Relaxed structures: Fm-3m Au(100) on F-43m ZnTe(100)

9 cells of Au(100) on 4 of ZnTe(100), with [01-1] along [01-1]; the film is strained by −1.3% and −1.3% in the plane and +2.1% along its normal. The learned potential PET-MAD placed the film on the substrate, for up to three pairs of terminations. DFT then relaxed up to 6 Å on each side of the interface, with the rest of the substrate held and the rest of the film rigid, and the same atoms of each slab alone.

The interface (Au54Te24Zn24), relaxed in r2SCAN+rVV10:
102
Lattice="0 8.606 0 -8.606 0 0 0 0 43.2" pbc="T T F"
Zn -0.003 0.005 7.318
Zn -4.306 4.308 7.318
Te -4.299 1.874 7.362
Te -8.604 2.439 7.366
Te -8.602 6.177 7.362
Te -4.301 6.742 7.366
Zn -6.45 2.152 8.955
Zn -2.15 2.154 8.957
Zn -6.452 6.457 8.957
Zn -2.147 6.455 8.955
Te -6.468 0.002 10.493
Te -2.138 0 10.492
Te -6.441 4.303 10.492
Te -2.165 4.304 10.493
Zn -4.303 0 12.017
Zn 0 0 12.017
Zn -4.303 4.303 12.017
Zn 0 4.303 12.017
Te -4.303 2.151 13.539
Te 0 2.151 13.539
Te -4.303 6.455 13.539
Te 0 6.455 13.539
Zn -6.455 2.151 15.06
Zn -2.151 2.151 15.06
Zn -6.455 6.455 15.06
Zn -2.151 6.455 15.06
Te -6.455 0 16.581
Te -2.151 0 16.581
Te -6.455 4.303 16.581
Te -2.151 4.303 16.581
Zn -4.303 0 18.102
Zn 0 0 18.102
Zn -4.303 4.303 18.102
Zn 0 4.303 18.102
Te -4.344 2.144 19.61
Te -8.573 2.158 19.613
Te -8.567 6.441 19.639
Te -4.347 6.468 19.637
Zn -2.157 2.149 21.056
Zn -2.156 6.459 21.091
Zn -6.457 2.148 21.205
Zn -6.455 6.453 21.262
Te -1.755 0.039 22.564
Te -2.576 4.266 22.552
Te -6.444 0.037 22.806
Te -6.488 4.263 22.802
Zn -0.354 4.887 23.677
Zn -3.976 7.999 23.695
Au -7.983 0.632 25.297
Au -2.217 0.735 25.311
Au -2.169 3.573 25.304
Au -5.016 3.666 25.279
Au -2.202 6.453 25.332
Au -5.144 0.86 25.461
Au -7.861 3.434 25.483
Au -7.957 6.433 25.456
Au -5.054 6.469 25.452
Au -0.78 2.1 27.405
Au -3.63 2.202 27.388
Au -6.502 2.143 27.541
Au -6.481 5.013 27.476
Au -3.62 5.021 27.456
Au -0.781 4.984 27.467
Au -6.527 7.887 27.476
Au -3.628 7.925 27.463
Au -0.787 7.883 27.46
Au -5.064 0.719 29.548
Au -2.213 0.738 29.537
Au -7.951 3.576 29.546
Au -2.201 3.561 29.537
Au -7.953 6.441 29.546
Au -5.063 6.46 29.545
Au -2.207 6.453 29.537
Au -7.961 0.711 29.561
Au -5.055 3.583 29.56
Au -6.51 2.147 31.634
Au -3.642 2.147 31.634
Au -0.773 2.147 31.634
Au -6.51 5.016 31.634
Au -3.642 5.016 31.634
Au -0.773 5.016 31.634
Au -6.51 7.884 31.634
Au -3.642 7.884 31.634
Au -0.773 7.884 31.634
Au -7.949 0.704 33.747
Au -5.08 0.704 33.747
Au -2.212 0.704 33.747
Au -7.949 3.573 33.747
Au -5.08 3.573 33.747
Au -2.212 3.573 33.747
Au -7.949 6.441 33.747
Au -5.08 6.441 33.747
Au -2.212 6.441 33.747
Au -6.513 2.14 35.84
Au -3.644 2.14 35.84
Au -0.775 2.14 35.84
Au -6.513 5.008 35.84
Au -3.644 5.008 35.84
Au -0.775 5.008 35.84
Au -6.513 7.877 35.84
Au -3.644 7.877 35.84
Au -0.775 7.877 35.84

The strained slab of Fm-3m Au(100) alone (Au54), relaxed in r2SCAN+rVV10:
54
Lattice="0 8.606 0 -8.606 0 0 0 0 24" pbc="T T F"
Au -7.944 0.713 6.844
Au -5.076 0.711 6.844
Au -2.207 0.71 6.844
Au -7.944 3.582 6.844
Au -5.075 3.58 6.844
Au -2.207 3.579 6.844
Au -5.076 6.449 6.844
Au -2.207 6.448 6.844
Au -7.944 6.45 6.844
Au -6.512 2.147 8.884
Au -3.643 2.146 8.884
Au -0.775 2.147 8.885
Au -6.512 5.016 8.884
Au -3.643 5.015 8.884
Au -0.775 5.016 8.885
Au -6.513 7.885 8.885
Au -3.644 7.884 8.885
Au -0.776 7.885 8.885
Au -7.95 0.715 10.958
Au -5.082 0.714 10.958
Au -2.213 0.715 10.958
Au -7.95 3.583 10.958
Au -5.081 3.583 10.958
Au -2.213 3.583 10.958
Au -7.95 6.452 10.958
Au -5.082 6.451 10.958
Au -2.213 6.452 10.958
Au -6.519 2.149 13.051
Au -3.651 2.149 13.051
Au -0.782 2.149 13.051
Au -6.519 5.017 13.051
Au -3.651 5.017 13.051
Au -0.782 5.017 13.051
Au -6.519 7.886 13.051
Au -3.651 7.886 13.051
Au -0.782 7.886 13.051
Au -7.958 0.706 15.164
Au -5.089 0.706 15.164
Au -2.22 0.706 15.164
Au -7.958 3.574 15.164
Au -5.089 3.574 15.164
Au -2.22 3.574 15.164
Au -7.958 6.443 15.164
Au -5.089 6.443 15.164
Au -2.22 6.443 15.164
Au -6.522 2.141 17.257
Au -3.653 2.141 17.257
Au -0.784 2.141 17.257
Au -6.522 5.01 17.257
Au -3.653 5.01 17.257
Au -0.784 5.01 17.257
Au -6.522 7.879 17.257
Au -3.653 7.879 17.257
Au -0.784 7.879 17.257

The interface (Au54Te24Zn24), relaxed in r2SCAN+rVV10:
102
Lattice="0 8.606 0 -8.606 0 0 0 0 43.2" pbc="T T F"
Te -4.298 2.135 6.53
Te -8.601 6.438 6.53
Zn -5.872 2.158 8.457
Zn -2.727 2.161 8.462
Zn -7.03 6.464 8.462
Zn -1.569 6.461 8.457
Te -6.455 0.009 9.853
Te -2.15 0.004 9.851
Te -6.453 4.307 9.851
Te -2.152 4.312 9.853
Zn 0 0.021 11.391
Zn -8.605 4.281 11.389
Zn -4.303 4.324 11.391
Zn -4.302 8.584 11.389
Te -4.303 2.151 12.903
Te 0 2.151 12.903
Te -4.303 6.455 12.903
Te 0 6.455 12.903
Zn -6.455 2.151 14.424
Zn -2.151 2.151 14.424
Zn -6.455 6.455 14.424
Zn -2.151 6.455 14.424
Te -6.455 0 15.945
Te -2.151 0 15.945
Te -6.455 4.303 15.945
Te -2.151 4.303 15.945
Zn -4.303 0 17.467
Zn 0 0 17.467
Zn -4.303 4.303 17.467
Zn 0 4.303 17.467
Te -4.303 2.151 18.988
Te 0 2.151 18.988
Te -4.303 6.455 18.988
Te 0 6.455 18.988
Zn -6.49 2.149 20.496
Zn -2.113 2.153 20.489
Zn -2.189 6.451 20.498
Zn -6.418 6.448 20.555
Te -2.134 0.009 22.007
Te -2.153 4.292 22.018
Te -6.425 0.042 22.053
Te -6.438 4.25 22.069
Zn -8.543 8.11 23.544
Zn -8.564 4.82 23.55
Zn -4.274 0.418 23.68
Zn -4.298 3.881 23.706
Te -4.079 6.452 24.308
Te -0.883 2.15 24.493
Au -8.361 6.469 25.418
Au -5.363 0.916 25.965
Au -5.387 3.678 26.055
Au -8.115 0.551 26.156
Au -2.603 0.769 26.189
Au -2.608 3.652 26.187
Au -8.173 3.786 26.163
Au -2.393 6.515 26.312
Au -5.739 6.66 26.296
Au -6.86 2.216 28.183
Au -6.904 5.088 28.245
Au -4.019 5.086 28.232
Au -4.022 8.002 28.226
Au -4.019 2.233 28.3
Au -1.11 2.219 28.264
Au -1.11 5.088 28.283
Au -6.917 7.976 28.328
Au -1.122 7.958 28.275
Au -2.579 0.787 30.347
Au -8.307 3.658 30.338
Au -2.575 3.665 30.347
Au -5.434 6.526 30.311
Au -2.598 6.527 30.346
Au -8.321 0.792 30.353
Au -5.45 0.804 30.366
Au -5.455 3.66 30.355
Au -8.316 6.519 30.379
Au -6.884 2.224 32.431
Au -4.015 2.224 32.431
Au -1.147 2.224 32.431
Au -6.884 5.093 32.431
Au -4.015 5.093 32.431
Au -1.147 5.093 32.431
Au -6.884 7.962 32.431
Au -4.015 7.962 32.431
Au -1.147 7.962 32.431
Au -8.322 0.781 34.543
Au -5.454 0.781 34.543
Au -2.585 0.781 34.543
Au -8.322 3.65 34.543
Au -5.454 3.65 34.543
Au -2.585 3.65 34.543
Au -8.322 6.519 34.543
Au -5.454 6.519 34.543
Au -2.585 6.519 34.543
Au -6.886 2.217 36.637
Au -4.018 2.217 36.637
Au -1.149 2.217 36.637
Au -6.886 5.086 36.637
Au -4.018 5.086 36.637
Au -1.149 5.086 36.637
Au -6.886 7.954 36.637
Au -4.018 7.954 36.637
Au -1.149 7.954 36.637
